Relaxed crystal structures

MgCr2O4 (Cmcm), relaxed in r2SCAN+U:
{"group": "Cmcm", "cell": {"a": 2.851, "b": 9.504, "c": 9.68}, "sites": [["Mg", "4c", 0, 0.1125, 0.25], ["Cr", "8f", 0, 0.3676, 0.0714], ["O", "4a", 0, 0, 0], ["O", "4c", 0, 0.4622, 0.25], ["O", "8f", 0, 0.2715, 0.6141]]}

CrUO6 (C2/c), relaxed in r2SCAN+U:
{"group": "C2/c", "cell": {"a": 10.226, "b": 5.722, "c": 9.665, "beta": 94.39}, "sites": [["U", "4c", 0.25, 0.25, 0], ["Cr", "4e", 0, 0.1039, 0.25], ["O", "8f", 0.0813, 0.2667, 0.1465], ["O", "8f", 0.397, 0.4372, 0.157], ["O", "8f", 0.203, 0.5208, 0.9242]]}

Mg4Cr3O13 (P-43m), relaxed in r2SCAN+U:
{"group": "P-43m", "cell": {"a": 8.129}, "sites": [["Mg", "4e", 0.146, 0.146, 0.146], ["Cr", "3d", 0.5, 0, 0], ["O", "1a", 0, 0, 0], ["O", "12i", 0.1144, 0.1144, 0.3808]]}

Y2Cr3O12 (R32), relaxed in r2SCAN+U:
{"group": "R32", "cell": {"a": 9.24, "c": 13.583}, "sites": [["Y", "6c", 0, 0, 0.1988], ["Cr", "9d", 0.2779, 0, 0], ["O", "18f", 0.1428, 0.9331, 0.0903], ["O", "18f", 0.4563, 0.1553, 0.0384]]}

Lu2Cr3O12 (R32), relaxed in r2SCAN+U:
{"group": "R32", "cell": {"a": 9.086, "c": 13.411}, "sites": [["Lu", "6c", 0, 0, 0.1975], ["Cr", "9d", 0.2782, 0, 0], ["O", "18f", 0.1395, 0.9295, 0.0909], ["O", "18f", 0.4589, 0.1572, 0.0402]]}

CrUO6 (Ama2), relaxed in r2SCAN+U:
{"group": "Ama2", "cell": {"a": 7.273, "b": 12.501, "c": 7.577}, "sites": [["U", "4b", 0.25, 0.8275, 0], ["Cr", "4b", 0.25, 0.1168, 0.8636], ["O", "4b", 0.25, 0.9862, 0.8396], ["O", "4b", 0.25, 0.1728, 0.6669], ["O", "8c", 0.0664, 0.1537, 0.9716], ["O", "4b", 0.25, 0.9024, 0.1969], ["O", "4b", 0.25, 0.7526, 0.8029]]}

CrUO6 (C2), relaxed in r2SCAN+U:
{"group": "C2", "cell": {"a": 13.03, "b": 6.51, "c": 7.007, "beta": 105.27}, "sites": [["Cr", "4c", 0.106, 0, 0.2797], ["U", "4c", 0.1721, 0.1788, 0.8212], ["O", "4c", 0.0216, 0.9656, 0.7426], ["O", "4c", 0.0951, 0.3919, 0.7154], ["O", "4c", 0.1172, 0.172, 0.1171], ["O", "4c", 0.1636, 0.7901, 0.2318], ["O", "4c", 0.1658, 0.0772, 0.5052], ["O", "4c", 0.2447, 0.9531, 0.9335]]}

CdCrO4 (Cmcm), relaxed in r2SCAN+U:
{"group": "Cmcm", "cell": {"a": 5.679, "b": 8.699, "c": 6.962}, "sites": [["Cd", "4a", 0, 0, 0], ["Cr", "4c", 0, 0.361, 0.25], ["O", "8f", 0, 0.2555, 0.0595], ["O", "8g", 0.2424, 0.4709, 0.25]]}

Cr3Th2O13 (R32), relaxed in r2SCAN+U:
{"group": "R32", "cell": {"a": 9.784, "c": 12.86}, "sites": [["Th", "6c", 0, 0, 0.1662], ["Cr", "9d", 0.3282, 0, 0], ["O", "3a", 0, 0, 0], ["O", "18f", 0.2023, 0.9506, 0.0961], ["O", "18f", 0.4978, 0.1528, 0.0344]]}
